Relaxed structures from a DFT study of La in place of Hf paired with a vacancy of O at the 180° domain wall on (010) in polar orthorhombic (Pca21) HfO2

They can include metastable forms and reference structures, such as a clean host or a free molecule. Learned potentials proposed many of the starting structures, and made any amorphous part.

The defect with the wall at one place (Hf71LaO143, charge +1), relaxed in r2SCAN+rVV10:
215
Lattice="5.0433 5.2312 0 -5.0433 5.2312 0 -0.0006 0.0002 45.3435" pbc="T T T"
O -1.267 1.535 0.013
O 1.247 3.762 0.007
O -1.273 4.063 0.019
O 3.771 4.063 0.019
O -3.79 6.291 0.018
O 1.253 6.291 0.018
O -1.267 6.766 0.013
O 1.247 8.993 0.007
Hf 0.068 2.519 1.224
Hf -2.449 5.316 1.227
Hf 2.595 5.316 1.227
Hf 0.068 7.75 1.224
O 1.801 1.891 2.24
O -0.723 5.953 2.243
O 4.321 5.953 2.243
O 1.801 7.122 2.24
O -0.791 3.371 2.838
O -3.314 4.472 2.838
O 1.729 4.472 2.838
O -0.791 8.603 2.838
Hf -2.523 2.766 3.882
Hf 2.52 2.766 3.882
Hf -0.001 5.077 3.885
Hf -0.001 10.309 3.885
O -1.248 1.411 4.868
O -3.77 6.436 4.867
O 1.273 6.436 4.867
O -1.248 6.642 4.868
O 1.279 3.829 5.247
O -1.243 4.018 5.247
O 3.801 4.018 5.247
O 1.279 9.06 5.247
Hf 0.017 2.453 6.215
Hf -2.504 5.396 6.215
Hf 2.539 5.396 6.215
Hf 0.017 7.684 6.215
O 1.837 1.921 7.21
O -0.685 5.93 7.211
O 4.358 5.93 7.211
O 1.837 7.152 7.211
O -0.672 3.312 7.917
O -3.194 4.54 7.917
O 1.849 4.541 7.917
O -0.672 8.543 7.917
Hf -2.49 2.783 8.883
Hf 2.554 2.783 8.883
Hf 0.032 5.071 8.884
Hf 0.032 10.302 8.884
O -1.233 1.408 9.883
O -3.755 6.448 9.882
O 1.288 6.448 9.883
O -1.233 6.64 9.882
O 1.303 3.82 10.258
O -1.219 4.036 10.258
O 3.824 4.036 10.258
O 1.303 9.051 10.258
Hf 0.022 2.469 11.218
Hf -2.499 5.39 11.216
Hf 2.544 5.39 11.216
Hf 0.022 7.701 11.219
O 1.728 1.842 12.308
O -0.794 6.016 12.307
O 4.249 6.017 12.307
O 1.728 7.073 12.308
O -0.675 3.356 12.877
O -3.199 4.502 12.873
O 1.845 4.502 12.875
O -0.675 8.587 12.878
Hf -2.392 2.715 13.869
Hf -4.909 5.155 13.867
Hf 0.135 5.155 13.866
Hf -2.394 7.946 13.871
O -1.251 1.481 15.136
O 1.337 3.7 15.112
O -1.186 4.182 15.104
O 3.856 4.181 15.104
O -3.771 6.399 15.125
O 1.272 6.399 15.125
O -1.251 6.714 15.138
O 1.337 8.931 15.108
Hf -0.024 2.726 16.291
Hf -2.538 5.162 16.289
Hf 2.503 5.163 16.288
Hf -0.019 7.957 16.288
O -1.754 3.361 17.331
O -4.273 4.534 17.332
O 0.774 4.53 17.338
O -1.741 8.601 17.339
O 0.809 1.895 17.945
O -1.71 6 17.946
O 3.33 5.998 17.947
O 0.811 7.13 17.942
Hf 0.032 0.171 18.946
Hf -2.48 7.719 18.947
Hf 0.043 5.411 18.952
Hf 2.56 7.717 18.953
O 1.31 3.847 19.969
O -1.217 4.046 19.953
O 3.814 4.049 19.982
O 1.301 9.082 19.961
O -3.772 6.47 20.334
O 1.278 6.463 20.341
O -1.251 1.426 20.357
O -1.253 6.669 20.356
Hf 0.039 2.795 21.269
Hf -2.504 5.104 21.27
Hf 2.551 5.096 21.297
Hf 0.027 8.048 21.296
O -1.769 3.355 22.274
O 0.728 4.541 22.296
O -4.327 4.585 22.289
O -1.758 8.596 22.389
O 0.693 1.939 23.026
O -1.824 5.953 23.013
O 0.737 7.165 22.975
O 3.228 5.914 23.055
Hf -0.024 5.421 23.908
Hf 2.59 7.734 23.912
Hf 0.016 0.19 23.992
Hf -2.535 7.695 24.009
O 1.3 9.094 24.817
O 1.272 3.893 24.958
O -1.246 4.056 24.964
O 3.767 3.999 25.286
O -3.766 6.476 25.348
O 1.272 6.53 25.27
O -1.262 1.451 25.371
O -1.244 6.689 25.393
Hf 2.407 5.239 26.246
Hf 0.177 8.004 26.211
Hf 0.002 2.841 26.342
Hf -2.477 5.103 26.343
O -4.279 4.513 27.094
O 0.638 4.654 27.264
O -1.825 3.314 27.367
O 0.886 2.109 27.962
O 2.952 5.85 28.028
O -1.876 6.044 28.068
O 0.545 7.282 28.065
La -0.001 0.079 29.024
Hf -0.057 5.377 29.077
Hf 2.456 7.66 29.112
Hf -2.628 7.574 29.349
O -1.34 3.996 30.028
O 1.139 3.833 30.057
O 3.627 3.835 30.093
O 1.274 8.915 30.224
O 1.191 6.388 30.394
O -1.277 6.49 30.533
O 3.66 6.65 30.511
O -3.762 6.55 30.636
Hf -0.09 2.784 31.499
Hf -2.561 4.989 31.525
Hf 2.438 5.043 31.472
Hf -0.071 7.946 31.508
O 3.136 3.274 32.447
O 0.619 4.544 32.428
O 0.595 9.766 32.422
O -1.873 3.297 32.481
O 0.603 1.926 33.194
O -1.888 5.901 33.187
O 3.148 5.896 33.157
O 0.666 7.116 33.158
Hf -0.054 0.148 34.158
Hf -0.05 5.373 34.181
Hf 2.482 7.642 34.19
Hf -2.581 7.657 34.171
O 1.203 3.826 35.105
O -1.314 3.98 35.113
O 3.724 3.982 35.102
O 1.205 9.048 35.093
O -1.303 1.357 35.519
O -3.826 6.435 35.516
O 1.219 6.437 35.516
O -1.299 6.597 35.514
Hf -0.045 2.762 36.494
Hf -2.57 5.041 36.491
Hf 2.478 5.035 36.496
Hf -0.046 7.998 36.489
O 0.644 9.754 37.449
O -1.878 3.278 37.45
O 0.646 4.519 37.452
O -1.876 8.511 37.45
O 0.653 1.903 38.173
O -1.87 5.899 38.171
O 3.175 5.899 38.173
O 0.652 7.135 38.17
Hf -0.038 0.144 39.165
Hf -0.039 5.376 39.164
Hf -2.56 7.66 39.166
Hf 2.482 7.66 39.164
O 1.22 3.811 40.124
O -1.302 3.995 40.124
O 3.741 3.995 40.124
O 1.22 9.042 40.123
O -1.292 1.388 40.508
O -3.813 6.418 40.508
O 1.229 6.418 40.507
O -1.292 6.619 40.508
Hf -0.02 2.749 41.493
Hf -2.541 5.059 41.496
Hf 2.502 5.059 41.495
Hf -0.02 7.981 41.493
O -1.756 3.35 42.532
O -4.278 4.458 42.532
O 0.765 4.459 42.532
O -1.755 8.581 42.532
O 0.702 1.875 43.133
O -1.821 5.933 43.135
O 3.222 5.933 43.136
O 0.703 7.106 43.133
Hf -0.086 5.307 44.155
Hf 4.957 5.307 44.154
Hf -2.612 7.741 44.153
Hf 2.431 7.741 44.153

The defect with the wall at one place (Hf71LaO143, charge +1), relaxed in r2SCAN+rVV10:
215
Lattice="5.0433 5.2312 0 -5.0433 5.2312 0 -0.0006 0.0002 45.3435" pbc="T T T"
O 1.255 3.775 -0.003
O -1.267 4.085 -0.001
O 3.777 4.084 -0.001
O 1.255 9.006 -0.004
Hf 0.033 2.531 1.163
Hf -2.486 5.33 1.163
Hf 2.557 5.329 1.162
Hf 0.034 7.762 1.161
O 1.771 1.905 2.202
O -0.753 5.961 2.206
O 4.293 5.959 2.202
O 1.769 7.134 2.203
O -0.787 3.367 2.817
O -3.311 4.496 2.816
O 1.735 4.499 2.82
O -0.788 8.599 2.816
Hf -2.54 2.776 3.825
Hf 2.508 2.776 3.822
Hf -0.015 5.09 3.828
Hf -0.017 10.313 3.823
O -1.274 1.407 4.825
O -3.791 6.45 4.828
O 1.247 6.453 4.839
O -1.27 6.651 4.835
O 1.277 3.838 5.221
O -1.248 4.021 5.218
O 3.797 4.018 5.227
O 1.273 9.071 5.219
Hf 0.009 2.443 6.139
Hf -2.518 5.404 6.152
Hf 2.53 5.402 6.159
Hf 0.003 7.695 6.17
O -0.654 0.679 7.148
O 1.84 1.936 7.177
O -0.67 5.927 7.151
O 1.845 7.167 7.163
O -0.667 3.304 7.874
O -3.186 4.58 7.89
O 1.869 4.552 7.9
O -0.661 8.532 7.946
Hf -2.485 2.811 8.809
Hf 2.53 2.783 8.847
Hf 0.005 5.024 8.803
Hf 0.012 10.312 8.857
O -1.288 1.362 9.73
O 1.251 6.471 9.783
O -1.26 6.556 9.774
O -3.781 6.48 9.869
O 1.296 3.851 10.235
O 1.307 9.076 10.217
O -1.221 4.007 10.264
O -1.211 9.156 10.382
Hf 0.088 7.574 10.99
Hf -0.003 2.469 11.18
Hf -2.506 5.421 11.209
Hf 2.505 5.398 11.198
O 4.233 6.019 12.012
O -0.726 6.103 12.235
O 1.712 7.105 12.242
O 1.736 1.839 12.314
O -3.07 4.424 12.848
O -0.57 3.312 12.963
O 2.096 4.464 12.963
La -0.065 10.35 13.87
Hf -2.515 2.777 13.961
Hf -0.051 5.106 13.955
Hf 2.304 2.713 14.1
O -1.271 6.655 14.818
O 1.241 6.411 14.911
O -1.343 1.514 15.07
O -3.795 6.494 15.083
O 1.134 3.866 15.334
O -1.31 4.09 15.271
O 1.281 8.969 15.349
O 3.641 3.858 15.353
Hf 2.47 5.395 16.346
Hf -0.052 7.667 16.327
Hf -0.062 2.475 16.405
Hf -2.565 5.36 16.379
O 1.761 1.913 17.349
O -0.759 5.911 17.268
O 4.294 5.894 17.301
O 1.745 7.113 17.33
O -0.83 3.335 18.015
O -3.309 4.514 18.016
O 1.723 4.509 17.998
O -0.762 8.528 18.017
Hf -2.621 2.766 19.039
Hf 2.454 2.779 19.035
Hf -0.077 5.066 19.03
Hf -0.08 10.284 19.032
O -1.328 1.388 19.957
O -3.849 6.442 19.971
O 1.192 6.441 19.975
O -1.322 6.613 19.957
O 1.173 3.84 20.36
O -1.345 3.999 20.369
O 3.7 4 20.374
O 1.175 9.064 20.373
Hf -0.074 2.441 21.351
Hf -2.596 5.394 21.355
Hf 2.449 5.395 21.359
Hf -0.076 7.669 21.361
O 1.762 1.928 22.309
O -0.765 5.914 22.313
O 4.279 5.915 22.312
O 1.758 7.156 22.313
O -0.768 3.305 23.029
O -3.292 4.534 23.029
O 1.751 4.532 23.029
O -0.769 8.537 23.031
Hf -2.591 2.776 24.028
Hf 2.451 2.775 24.029
Hf -0.071 5.062 24.029
Hf -0.07 10.295 24.029
O -1.323 1.399 24.986
O -3.844 6.442 24.985
O 1.199 6.441 24.985
O -1.323 6.629 24.986
O 1.186 3.82 25.368
O -1.335 4.019 25.369
O 3.708 4.02 25.368
O 1.187 9.052 25.368
Hf -0.079 2.459 26.36
Hf -2.601 5.382 26.36
Hf 2.442 5.382 26.359
Hf -0.079 7.69 26.36
O 1.663 1.862 27.393
O -0.859 5.98 27.394
O 4.184 5.98 27.394
O 1.663 7.093 27.393
O -0.792 3.337 27.996
O -3.314 4.505 27.996
O 1.729 4.505 27.996
O -0.792 8.568 27.996
Hf -2.52 2.703 29.02
Hf 2.523 2.703 29.02
Hf 0.002 5.14 29.02
Hf 0.002 10.371 29.02
O -1.322 1.458 30.217
O 1.185 3.685 30.223
O -1.337 4.159 30.222
O 3.706 4.159 30.222
O -3.844 6.386 30.216
O 1.2 6.386 30.216
O -1.322 6.69 30.217
O 1.185 8.917 30.223
Hf -0.145 2.704 31.438
Hf -2.666 5.142 31.438
Hf 2.377 5.142 31.438
Hf -0.145 7.935 31.438
O -1.867 3.343 32.451
O 3.176 3.343 32.451
O 0.654 4.504 32.45
O 0.654 9.736 32.45
O 0.739 1.855 33.041
O -1.783 5.992 33.041
O 3.26 5.992 33.041
O 0.739 7.086 33.041
Hf -0.053 0.154 34.095
Hf -0.053 5.385 34.095
Hf -2.575 7.695 34.096
Hf 2.468 7.695 34.096
O 1.197 3.822 35.076
O -1.325 4.028 35.076
O 3.719 4.028 35.076
O 1.197 9.053 35.076
O -1.327 1.405 35.454
O -3.848 6.445 35.454
O 1.195 6.445 35.454
O -1.327 6.636 35.454
Hf -0.062 2.78 36.428
Hf -2.583 5.07 36.428
Hf 2.46 5.07 36.428
Hf -0.062 8.012 36.428
O -1.876 3.316 37.42
O 3.167 3.316 37.42
O 0.645 4.536 37.42
O 0.645 9.767 37.42
O 0.643 1.925 38.125
O -1.879 5.927 38.125
O 3.164 5.927 38.125
O 0.643 7.156 38.125
Hf -0.058 0.168 39.098
Hf -0.058 5.399 39.098
Hf -2.58 7.685 39.098
Hf 2.463 7.685 39.098
O 1.211 3.832 40.092
O -1.311 4.021 40.092
O 3.732 4.021 40.092
O 1.211 9.063 40.092
O -1.322 1.419 40.468
O -3.844 6.435 40.468
O 1.199 6.435 40.468
O -1.322 6.65 40.468
Hf -0.038 2.771 41.431
Hf -2.56 5.083 41.432
Hf 2.483 5.083 41.432
Hf -0.039 8.002 41.432
O -1.749 3.393 42.512
O -4.271 4.461 42.512
O 0.773 4.461 42.512
O -1.749 8.624 42.512
O 0.673 1.89 43.089
O -1.849 5.964 43.09
O 3.194 5.964 43.09
O 0.673 7.121 43.089
Hf 2.393 2.529 44.086
Hf -0.128 5.327 44.087
Hf 4.916 5.327 44.087
Hf 2.393 7.76 44.086
O -1.324 1.554 45.319
O -3.845 6.305 45.32
O 1.198 6.305 45.321
O -1.323 6.785 45.319

The defect with the wall at one place (Hf71LaO143, charge +1), relaxed in r2SCAN+rVV10:
215
Lattice="5.0433 5.2312 0 -5.0433 5.2312 0 -0.0006 0.0002 45.3435" pbc="T T T"
O -1.277 1.538 -0.004
O 1.264 3.765 0.001
O -1.256 4.067 0.009
O 3.787 4.067 0.01
O -3.8 6.293 0
O 1.243 6.293 0
O -1.277 6.769 -0.004
O 1.264 8.996 0.001
Hf 0.066 2.521 1.196
Hf -2.452 5.317 1.197
Hf 2.591 5.317 1.197
Hf 0.066 7.752 1.196
O 1.799 1.892 2.222
O -0.724 5.952 2.224
O 4.319 5.952 2.224
O 1.799 7.123 2.223
O -0.779 3.365 2.827
O -3.301 4.478 2.827
O 1.742 4.478 2.827
O -0.779 8.596 2.827
Hf -2.518 2.766 3.855
Hf 2.525 2.766 3.855
Hf 0.004 5.077 3.856
Hf 0.003 10.309 3.856
O -1.249 1.408 4.852
O -3.771 6.437 4.851
O 1.272 6.437 4.852
O -1.249 6.64 4.852
O 1.288 3.827 5.232
O -1.234 4.019 5.232
O 3.809 4.018 5.233
O 1.288 9.059 5.232
Hf 0.02 2.453 6.187
Hf -2.501 5.395 6.187
Hf 2.542 5.394 6.187
Hf 0.02 7.684 6.188
O 1.837 1.917 7.196
O -0.686 5.933 7.197
O 4.359 5.931 7.196
O 1.837 7.148 7.196
O -0.664 3.309 7.901
O -3.186 4.541 7.9
O 1.859 4.541 7.901
O -0.664 8.539 7.902
Hf -2.482 2.783 8.855
Hf 2.562 2.78 8.856
Hf 0.04 5.069 8.856
Hf 0.04 10.299 8.856
O -1.23 1.406 9.868
O -3.752 6.444 9.866
O 1.289 6.447 9.868
O -1.229 6.639 9.874
O 1.314 3.815 10.238
O -1.207 4.039 10.242
O 3.837 4.036 10.246
O 1.314 9.045 10.241
Hf 0.029 2.467 11.192
Hf -2.497 5.388 11.191
Hf 2.55 5.389 11.184
Hf 0.028 7.7 11.197
O 1.718 1.827 12.298
O -0.818 6.034 12.315
O 4.234 6.023 12.302
O 1.714 7.052 12.303
O -3.2 4.489 12.849
O 1.856 4.479 12.842
O -0.668 3.354 12.853
O -0.661 8.587 12.872
Hf -2.386 2.717 13.845
Hf -4.902 5.149 13.835
Hf 0.167 5.151 13.822
Hf -2.377 7.939 13.843
O -1.266 1.505 15.148
O 1.374 3.703 15.1
O -1.162 4.204 15.069
O 3.86 4.203 15.106
O -3.781 6.407 15.087
O 1.269 6.397 15.084
O 1.359 8.938 15.099
O -1.275 6.754 15.18
Hf -2.528 5.191 16.246
Hf 0.007 2.729 16.253
Hf 2.505 5.197 16.271
Hf -0.019 8.001 16.291
O -1.695 3.417 17.301
O 0.791 4.519 17.312
O -4.258 4.58 17.302
O -1.669 8.668 17.456
O 0.802 1.896 17.937
O -1.722 6.033 17.925
O 3.337 6.004 17.948
O 0.863 7.104 17.86
Hf -2.433 2.531 18.878
Hf -0.007 5.405 18.87
Hf 0.03 0.172 18.955
Hf -2.517 7.723 18.987
O 1.296 9.075 19.803
O 1.279 3.883 19.953
O -1.24 4.09 19.959
O 1.264 6.525 20.222
O -1.264 1.474 20.33
O 3.778 4.03 20.296
O -3.768 6.462 20.307
O -1.245 6.713 20.364
Hf 2.406 5.257 21.229
Hf 0.182 8.004 21.193
Hf 0.005 2.843 21.326
Hf -2.473 5.121 21.329
O -4.253 4.504 22.092
O 0.66 4.651 22.259
O -1.802 3.329 22.359
O 0.905 2.103 22.933
O 2.977 5.872 23.001
O -1.853 6.059 23.046
O 0.571 7.274 23.041
La 0.005 0.083 24.007
Hf -0.048 5.379 24.06
Hf 2.465 7.668 24.091
Hf -2.621 7.578 24.331
O 1.143 3.833 25.041
O -1.335 4.003 25.016
O 3.631 3.84 25.075
O 1.279 8.917 25.209
O 1.198 6.389 25.377
O -1.272 6.497 25.516
O 3.665 6.656 25.495
O -3.756 6.553 25.617
Hf -0.085 2.787 26.482
Hf -2.556 4.993 26.508
Hf 2.443 5.046 26.456
Hf -0.065 7.95 26.491
O 3.141 3.278 27.43
O 0.624 4.548 27.412
O 0.599 9.769 27.407
O -1.868 3.301 27.467
O 3.152 5.9 28.142
O 0.671 7.12 28.142
O 0.608 1.929 28.178
O -1.883 5.904 28.172
Hf -0.05 0.152 29.141
Hf -0.046 5.377 29.164
Hf 2.486 7.645 29.173
Hf -2.577 7.66 29.155
O 1.208 3.83 30.088
O -1.309 3.982 30.097
O 3.729 3.984 30.085
O 1.21 9.052 30.076
O -1.3 1.359 30.505
O -3.822 6.441 30.502
O 1.222 6.442 30.502
O -1.296 6.599 30.5
Hf -0.043 2.766 31.477
Hf -2.567 5.042 31.473
Hf 2.48 5.037 31.477
Hf -0.044 8.002 31.472
O -1.885 3.275 32.428
O 0.64 4.528 32.43
O -1.883 8.508 32.428
O 0.638 9.762 32.426
O 0.651 1.91 33.163
O -1.872 5.897 33.16
O 3.172 5.897 33.163
O 0.65 7.142 33.159
Hf -0.03 0.152 34.149
Hf -0.031 5.385 34.148
Hf 2.49 7.657 34.149
Hf -2.552 7.656 34.15
O 1.229 3.827 35.089
O -1.293 3.984 35.088
O 3.75 3.983 35.088
O 1.228 9.058 35.088
O -1.286 1.368 35.502
O -3.808 6.443 35.503
O 1.235 6.443 35.502
O -1.286 6.599 35.502
Hf -0.027 2.769 36.465
Hf -2.548 5.043 36.466
Hf 2.495 5.043 36.465
Hf -0.026 8 36.465
O -1.857 3.287 37.435
O 0.664 4.526 37.435
O -1.857 8.519 37.435
O 0.664 9.757 37.435
O 0.663 1.912 38.157
O -1.858 5.903 38.157
O 3.185 5.903 38.157
O 0.664 7.143 38.157
Hf -0.027 0.151 39.137
Hf -0.027 5.382 39.137
Hf -2.549 7.665 39.138
Hf 2.495 7.665 39.138
O 1.236 3.817 40.11
O -1.286 4 40.11
O 3.758 4 40.11
O 1.236 9.048 40.109
O -1.285 1.395 40.493
O -3.807 6.422 40.493
O 1.236 6.422 40.493
O -1.285 6.626 40.493
Hf -0.009 2.755 41.466
Hf -2.53 5.064 41.468
Hf 2.513 5.064 41.468
Hf -0.009 7.986 41.466
O -1.737 3.362 42.521
O -4.26 4.457 42.522
O 0.784 4.457 42.522
O -1.737 8.594 42.521
O 0.703 1.878 43.115
O -1.819 5.94 43.117
O 3.224 5.94 43.117
O 0.703 7.11 43.115
Hf -0.089 5.311 44.125
Hf 4.955 5.311 44.125
Hf -2.614 7.745 44.123
Hf 2.429 7.745 44.123

The defect with the wall at one place (Hf71LaO143, charge +1), relaxed in r2SCAN+rVV10:
215
Lattice="5.0433 5.2312 0 -5.0433 5.2312 0 -0.0006 0.0002 45.3435" pbc="T T T"
O -1.257 4.073 -0.004
O 3.787 4.073 -0.004
Hf 0.078 2.521 1.2
Hf -2.443 5.319 1.2
Hf 2.6 5.319 1.2
Hf 0.078 7.752 1.2
O 1.807 1.89 2.225
O -0.715 5.951 2.225
O 4.329 5.951 2.225
O 1.807 7.122 2.225
O -0.774 3.367 2.826
O -3.295 4.474 2.826
O 1.748 4.474 2.826
O -0.774 8.598 2.826
Hf -2.508 2.765 3.864
Hf 2.536 2.765 3.864
Hf 0.014 5.077 3.865
Hf 0.014 10.308 3.865
O -1.234 1.408 4.86
O -3.756 6.434 4.86
O 1.287 6.434 4.86
O -1.234 6.639 4.86
O 1.298 3.826 5.239
O -1.223 4.016 5.239
O 3.82 4.016 5.239
O 1.298 9.058 5.239
Hf 0.035 2.449 6.204
Hf -2.486 5.394 6.203
Hf 2.557 5.394 6.204
Hf 0.035 7.68 6.204
O -0.66 0.691 7.202
O -0.66 5.922 7.203
O -3.182 7.153 7.203
O 1.862 7.152 7.202
O -0.649 3.303 7.92
O -3.171 4.541 7.92
O 1.872 4.54 7.92
O -0.649 8.534 7.92
Hf -2.475 2.783 8.88
Hf 2.568 2.783 8.881
Hf 0.046 5.06 8.881
Hf 0.047 10.292 8.881
O -1.218 1.388 9.866
O -3.739 6.457 9.867
O 1.304 6.456 9.866
O -1.217 6.619 9.867
O 1.321 3.84 10.275
O -1.201 4.005 10.275
O 3.842 4.005 10.273
O 1.32 9.07 10.273
Hf 0.053 2.445 11.209
Hf -2.468 5.399 11.208
Hf 2.575 5.4 11.207
Hf 0.054 7.675 11.206
O -0.635 0.691 12.215
O -0.636 5.924 12.22
O -3.157 7.153 12.218
O 1.886 7.153 12.216
O -0.607 3.296 12.945
O -3.131 4.546 12.939
O 1.91 4.547 12.943
O -0.614 8.534 12.937
Hf -2.442 2.778 13.888
Hf 2.604 2.789 13.883
Hf 0.082 5.064 13.89
Hf 0.081 10.289 13.883
O -1.192 1.382 14.887
O -3.706 6.458 14.889
O 1.331 6.451 14.889
O -1.184 6.633 14.889
O -3.69 3.83 15.274
O 1.365 3.833 15.303
O -1.164 4.011 15.29
O -1.161 9.243 15.29
Hf 0.091 2.437 16.213
Hf -2.438 5.402 16.203
Hf 2.609 5.387 16.228
Hf 0.075 7.695 16.227
O 1.867 7.117 17.235
O -0.631 0.707 17.254
O -0.642 5.95 17.259
O -3.15 7.136 17.298
O -0.546 3.314 17.925
O -3.123 4.521 17.882
O 1.958 4.543 17.997
O -0.609 8.533 17.98
Hf -2.383 2.776 18.837
Hf -4.876 5.085 18.913
Hf 0.128 5.089 18.874
Hf 2.648 2.764 18.95
O -1.133 1.374 19.939
O -3.621 6.429 20.042
O 1.369 6.51 19.984
O -1.103 6.62 20.044
O -1.232 4.086 20.11
O 1.378 8.991 20.15
O 1.388 3.851 20.341
O -1.054 9.303 20.366
Hf 0.199 7.7 21.23
Hf 0.01 2.583 21.267
Hf 2.643 5.392 21.271
Hf -2.339 5.288 21.381
O -0.589 4.183 22.429
O -1.396 1.593 22.484
O 1.261 1.678 22.599
O -3.462 3.932 22.588
O 1.202 6.453 22.63
O -1.296 6.668 22.682
O 2.989 4.109 22.765
La 4.973 5.281 23.859
Hf -0.128 5.371 24.021
Hf 2.381 7.726 24.051
Hf -2.546 7.794 24.062
O 1.065 3.834 24.882
O -1.465 4.06 24.959
O 3.624 3.954 25.216
O 1.154 8.913 25.185
O -1.392 1.444 25.342
O 1.203 6.444 25.258
O -1.298 6.58 25.3
O 1.266 1.339 25.412
Hf -0.094 2.765 26.38
Hf -2.655 5.059 26.428
Hf 2.411 5.101 26.43
Hf -0.154 7.974 26.481
O 0.6 4.549 27.308
O -1.876 3.326 27.385
O 0.607 9.767 27.405
O 3.114 3.33 27.459
O -1.845 5.961 28.04
O 0.626 1.919 28.074
O 3.176 5.946 28.065
O 0.692 7.108 28.07
Hf -0.074 0.167 29.11
Hf -0.063 5.385 29.089
Hf -2.604 7.671 29.121
Hf 2.472 7.688 29.097
O 1.175 3.838 30.029
O -1.339 4.016 30.042
O 1.184 9.058 30.04
O 3.704 4.015 30.06
O -1.325 1.397 30.441
O 1.2 6.448 30.436
O -1.315 6.609 30.43
O -3.848 6.446 30.45
Hf -0.068 2.784 31.439
Hf -2.588 5.053 31.437
Hf 2.453 5.063 31.436
Hf -0.065 8.009 31.43
O -1.894 3.295 32.39
O 3.143 3.29 32.387
O 0.626 4.539 32.389
O 0.629 9.767 32.392
O 0.643 1.919 33.113
O -1.876 5.917 33.112
O 3.169 5.917 33.113
O 0.647 7.148 33.111
Hf -0.043 0.163 34.114
Hf -0.044 5.396 34.114
Hf -2.566 7.672 34.113
Hf 2.477 7.671 34.115
O 1.213 3.836 35.056
O -1.309 3.999 35.056
O 3.735 3.999 35.056
O 1.213 9.066 35.058
O -1.298 1.383 35.464
O -3.819 6.451 35.463
O 1.224 6.452 35.463
O -1.297 6.615 35.462
Hf -0.038 2.779 36.441
Hf -2.559 5.056 36.441
Hf 2.484 5.056 36.441
Hf -0.038 8.01 36.441
O -1.863 3.3 37.41
O 3.18 3.3 37.409
O 0.658 4.535 37.409
O 0.658 9.767 37.41
O 0.663 1.919 38.127
O -1.858 5.917 38.127
O 3.184 5.917 38.127
O 0.663 7.15 38.127
Hf -0.032 0.16 39.118
Hf -0.032 5.391 39.118
Hf -2.553 7.676 39.118
Hf 2.49 7.676 39.118
O 1.229 3.824 40.091
O -1.292 4.012 40.091
O 3.751 4.012 40.091
O 1.229 9.055 40.091
O -1.287 1.406 40.47
O -3.809 6.43 40.469
O 1.235 6.43 40.47
O -1.287 6.637 40.47
Hf -0.011 2.762 41.457
Hf -2.533 5.074 41.457
Hf 2.51 5.074 41.457
Hf -0.011 7.994 41.457
O -1.741 3.369 42.506
O -4.263 4.468 42.506
O 0.781 4.468 42.506
O -1.741 8.6 42.506
O 0.712 1.887 43.102
O -1.81 5.95 43.103
O 3.233 5.95 43.103
O 0.712 7.118 43.102
Hf -0.082 0.087 44.12
Hf -0.082 5.319 44.12
Hf -2.604 7.751 44.12
Hf 2.439 7.751 44.12
O -1.265 1.542 45.335
O 1.264 3.766 45.338
O -3.787 6.297 45.336
O 1.256 6.297 45.336
O -1.265 6.774 45.335
O 1.264 8.997 45.338
